Relaxed crystal structures

RbSc2F7 (Cmmm), relaxed in r2SCAN:
{"group": "Cmmm", "cell": {"a": 6.519, "b": 10.772, "c": 4.072}, "sites": [["Rb", "2a", 0, 0, 0], ["Sc", "4j", 0, 0.3081, 0.5], ["F", "2c", 0.5, 0, 0.5], ["F", "4i", 0, 0.3003, 0], ["F", "8q", 0.1897, 0.1472, 0.5]]}

Be2AlF7 (R-3), relaxed in r2SCAN:
{"group": "R-3", "cell": {"a": 4.839, "c": 18.602}, "sites": [["Al", "3a", 0, 0, 0], ["Be", "6c", 0, 0, 0.4174], ["F", "3b", 0, 0, 0.5], ["F", "18f", 0.2584, 0.3342, 0.0562]]}

Mg2AlF7 (P-1), relaxed in r2SCAN:
{"group": "P-1", "cell": {"a": 8.77, "b": 4.655, "c": 5.357, "alpha": 90.56, "beta": 91.58, "gamma": 75.63}, "sites": [["Mg", "1a", 0, 0, 0], ["Mg", "1g", 0, 0.5, 0.5], ["Mg", "2i", 0.3097, 0.3498, 0.1994], ["Al", "2i", 0.2979, 0.8605, 0.7004], ["F", "2i", 0.0806, 0.2996, 0.1922], ["F", "2i", 0.0882, 0.1186, 0.6895], ["F", "2i", 0.2149, 0.7187, 0.9832], ["F", "2i", 0.211, 0.6015, 0.5097], ["F", "2i", 0.3483, 0.1297, 0.8947], ["F", "2i", 0.342, 1.0121, 0.4228], ["F", "2i", 0.4795, 0.6042, 0.745]]}

Mg2AlF7 (C2/m), relaxed in r2SCAN:
{"group": "C2/m", "cell": {"a": 10.93, "b": 3.745, "c": 5.936, "beta": 91.26}, "sites": [["Al", "2a", 0, 0, 0], ["Mg", "4i", 0.1431, 0, 0.4281], ["F", "2b", 0, 0.5, 0], ["F", "4i", 0.1523, 0, 0.1025], ["F", "4i", 0.961, 0, 0.2992], ["F", "4i", 0.3234, 0, 0.5307]]}

LiSc2F7 (I-4m2), relaxed in r2SCAN:
{"group": "I-4m2", "cell": {"a": 4.031, "c": 17.566}, "sites": [["Li", "2c", 0, 0.5, 0.25], ["Sc", "4e", 0, 0, 0.1156], ["F", "2a", 0, 0, 0], ["F", "4e", 0, 0, 0.2271], ["F", "4f", 0, 0.5, 0.1275], ["F", "4f", 0, 0.5, 0.8917]]}

LiAl2F7 (C2/c), relaxed in r2SCAN:
{"group": "C2/c", "cell": {"a": 16.671, "b": 4.646, "c": 5.116, "beta": 91.92}, "sites": [["Li", "4c", 0.25, 0.25, 0], ["Al", "8f", 0.1021, 0.2425, 0.2919], ["F", "4e", 0, 0.3764, 0.25], ["F", "8f", 0.2009, 0.1112, 0.3085], ["F", "8f", 0.1298, 0.4479, 0.9981], ["F", "8f", 0.0739, 0.9447, 0.0812]]}

Be2GaF7 (R-3), relaxed in r2SCAN:
{"group": "R-3", "cell": {"a": 4.854, "c": 18.911}, "sites": [["Ga", "3a", 0, 0, 0], ["Be", "6c", 0, 0, 0.4188], ["F", "3b", 0, 0, 0.5], ["F", "18f", 0.2809, 0.342, 0.0581]]}

GaF3 (R-3c), relaxed in r2SCAN:
{"group": "R-3c", "cell": {"a": 4.939, "c": 13.101}, "sites": [["Ga", "6b", 0, 0, 0], ["F", "18e", 0.619, 0, 0.25]]}

Be2AlF7 (C2), relaxed in r2SCAN:
{"group": "C2", "cell": {"a": 6.496, "b": 7.418, "c": 4.421, "beta": 103.34}, "sites": [["Al", "2a", 0, 0.31, 0], ["Be", "4c", 0.1965, 0.9484, 0.4126], ["F", "2b", 0, 0.8644, 0.5], ["F", "4c", 0.369, 0.9744, 0.7193], ["F", "4c", 0.1321, 0.134, 0.255], ["F", "4c", 0.2799, 0.8231, 0.1857]]}

Be2AlF7 (P312), relaxed in r2SCAN:
{"group": "P312", "cell": {"a": 4.606, "c": 6.31}, "sites": [["Al", "1a", 0, 0, 0], ["Be", "2h", "1/3", "2/3", 0.2573], ["F", "1d", "1/3", "2/3", 0.5], ["F", "6l", 0.2961, 0.3318, 0.1719]]}
